Relaxed structures: P4/nmm ZrS(001) on Fm-3m LiCl(100)

5 cells of ZrS(001) on 5 of LiCl(100), with [1-20] along [01-3]; the film is strained by +0.1% and +0.1% in the plane and +0.1% along its normal. The learned potential PET-MAD placed the film on the substrate, for up to three pairs of terminations. DFT then relaxed up to 6 Å on each side of the interface, with the rest of the substrate held and the rest of the film rigid, and the same atoms of each slab alone.

The interface (40 Cl, 40 Li, 30 S and 30 Zr atoms), relaxed in r2SCAN+rVV10:
140
Lattice="3.5939 7.1879 0 -7.1879 3.5939 0 0 0 50.4" pbc="T T F"
Cl -3.591 3.591 7.337
Cl 0.003 3.591 7.337
Cl -3.591 7.185 7.337
Cl 0.003 7.185 7.337
Cl -3.591 10.779 7.337
Li -1.794 1.8 7.513
Li -5.388 5.394 7.513
Li -1.794 5.394 7.513
Li 1.8 5.394 7.513
Li -1.794 8.988 7.513
Cl -1.797 1.794 9.944
Li -7.179 3.6 9.878
Li -3.585 3.6 9.878
Li 0.009 3.6 9.878
Cl -5.391 5.388 9.944
Cl -1.797 5.388 9.944
Cl 1.797 5.388 9.944
Li -3.585 7.194 9.878
Li 0.009 7.194 9.878
Cl -1.797 8.982 9.944
Cl 0 0 12.463
Li -1.797 1.797 12.463
Cl -3.594 3.594 12.463
Cl 0 3.594 12.463
Li -5.391 5.391 12.463
Li -1.797 5.391 12.463
Li 1.797 5.391 12.463
Cl -3.594 7.188 12.463
Cl 0 7.188 12.463
Li -1.797 8.985 12.463
Li 0 0 15.004
Cl -1.797 1.797 15.004
Li -3.594 3.594 15.004
Li 0 3.594 15.004
Cl -5.391 5.391 15.004
Cl -1.797 5.391 15.004
Cl 1.797 5.391 15.004
Li -3.594 7.188 15.004
Li 0 7.188 15.004
Cl -1.797 8.985 15.004
Cl 0 0 17.545
Li -1.797 1.797 17.545
Cl -3.594 3.594 17.545
Cl 0 3.594 17.545
Li -5.391 5.391 17.545
Li -1.797 5.391 17.545
Li 1.797 5.391 17.545
Cl -3.594 7.188 17.545
Cl 0 7.188 17.545
Li -1.797 8.985 17.545
Li 0 0 20.087
Cl -1.797 1.797 20.087
Li -3.594 3.594 20.087
Li 0 3.594 20.087
Cl -5.391 5.391 20.087
Cl -1.797 5.391 20.087
Cl 1.797 5.391 20.087
Li -3.594 7.188 20.087
Li 0 7.188 20.087
Cl -1.797 8.985 20.087
Cl -3.594 3.595 22.605
Cl 0.024 3.613 22.63
Li 1.798 5.392 22.581
Cl -3.612 7.211 22.63
Cl 0.019 7.165 22.63
Cl 3.571 7.17 22.63
Li -1.803 1.816 22.674
Li -5.385 5.372 22.675
Li -1.815 5.385 22.675
Li -1.778 8.992 22.675
Li 0.031 3.588 25.079
Li -3.586 7.22 25.079
Li -0.008 7.16 25.08
Li 3.564 7.198 25.081
Cl -1.788 1.831 25.16
Li -3.593 3.595 25.156
Cl -5.402 5.358 25.164
Cl -1.829 5.402 25.163
Cl -1.763 8.976 25.16
Cl 1.8 5.393 25.472
S -3.575 3.612 28.334
S -1.404 0.742 28.427
S 1.443 2.89 28.427
S -0.704 5.784 28.425
S -2.853 8.631 28.428
Zr 1.815 5.409 29.015
Zr -1.073 3.26 29.064
Zr -6.076 3.967 29.064
Zr -3.221 6.114 29.063
Zr -0.334 8.299 29.064
Zr -1.417 0.744 31.126
Zr -3.574 3.617 31.111
Zr -0.7 5.775 31.125
Zr -5.731 6.491 31.125
Zr -2.854 8.649 31.126
S 1.817 5.414 31.637
S -1.058 3.261 31.665
S -6.09 3.974 31.666
S -3.217 6.134 31.665
S -0.336 8.289 31.666
S -1.417 0.741 33.917
S -3.574 3.616 33.917
S -0.699 5.772 33.917
S -5.73 6.491 33.917
S -2.855 8.647 33.917
Zr -1.058 3.256 34.539
Zr -6.09 3.975 34.539
Zr 1.817 5.413 34.539
Zr -3.214 6.132 34.539
Zr -0.339 8.288 34.539
Zr -1.417 0.741 36.608
Zr -3.574 3.616 36.608
Zr -0.699 5.772 36.608
Zr -5.73 6.491 36.608
Zr -2.855 8.647 36.608
S -1.058 3.256 37.231
S -6.09 3.975 37.231
S 1.817 5.413 37.231
S -3.214 6.132 37.231
S -0.339 8.288 37.231
S -1.418 0.73 39.546
S -3.575 3.605 39.546
S -0.7 5.761 39.546
S -5.731 6.48 39.546
S -2.856 8.637 39.546
Zr -1.059 3.246 40.252
Zr -6.09 3.964 40.252
Zr 1.816 5.402 40.252
Zr -3.215 6.121 40.252
Zr -0.34 8.277 40.252
Zr -1.424 0.732 42.197
Zr -3.58 3.607 42.197
Zr -0.705 5.763 42.197
Zr -5.737 6.482 42.197
Zr -2.862 8.639 42.197
S -1.066 3.245 42.919
S -6.098 3.964 42.919
S 1.809 5.402 42.919
S -3.223 6.12 42.919
S -0.347 8.277 42.919

The strained slab of P4/nmm ZrS(001) alone (30 S and 30 Zr atoms), relaxed in r2SCAN+rVV10:
60
Lattice="3.5939 7.1879 0 -7.1879 3.5939 0 0 0 28" pbc="T T F"
S -1.416 0.75 6.822
S -3.572 3.625 6.822
S -0.697 5.782 6.822
S -5.728 6.501 6.822
S -2.853 8.657 6.822
Zr -1.056 3.266 7.491
Zr -6.088 3.985 7.491
Zr 1.819 5.422 7.491
Zr -3.213 6.141 7.491
Zr -0.337 8.297 7.491
Zr -1.416 0.752 9.552
Zr -3.573 3.627 9.552
Zr -0.697 5.783 9.552
Zr -5.729 6.502 9.552
Zr -2.854 8.658 9.552
S -1.057 3.267 10.093
S -6.088 3.986 10.093
S 1.819 5.424 10.093
S -3.213 6.143 10.093
S -0.338 8.299 10.093
S -1.415 0.753 12.345
S -3.571 3.628 12.345
S -0.696 5.784 12.345
S -5.727 6.503 12.345
S -2.852 8.659 12.345
Zr -1.055 3.269 12.968
Zr -6.087 3.987 12.968
Zr 1.82 5.425 12.968
Zr -3.212 6.144 12.968
Zr -0.337 8.3 12.968
Zr -1.415 0.753 15.037
Zr -3.571 3.628 15.037
Zr -0.696 5.784 15.037
Zr -5.727 6.503 15.037
Zr -2.852 8.659 15.037
S -1.055 3.269 15.659
S -6.087 3.987 15.659
S 1.82 5.425 15.659
S -3.212 6.144 15.659
S -0.337 8.3 15.659
S -1.416 0.742 17.975
S -3.572 3.617 17.975
S -0.697 5.774 17.975
S -5.728 6.492 17.975
S -2.853 8.649 17.975
Zr -1.056 3.258 18.68
Zr -6.088 3.977 18.68
Zr 1.819 5.414 18.68
Zr -3.213 6.133 18.68
Zr -0.337 8.289 18.68
Zr -1.421 0.744 20.626
Zr -3.578 3.619 20.626
Zr -0.703 5.776 20.626
Zr -5.734 6.494 20.626
Zr -2.859 8.651 20.626
S -1.064 3.258 21.347
S -6.095 3.976 21.347
S 1.812 5.414 21.347
S -3.22 6.133 21.347
S -0.345 8.289 21.347
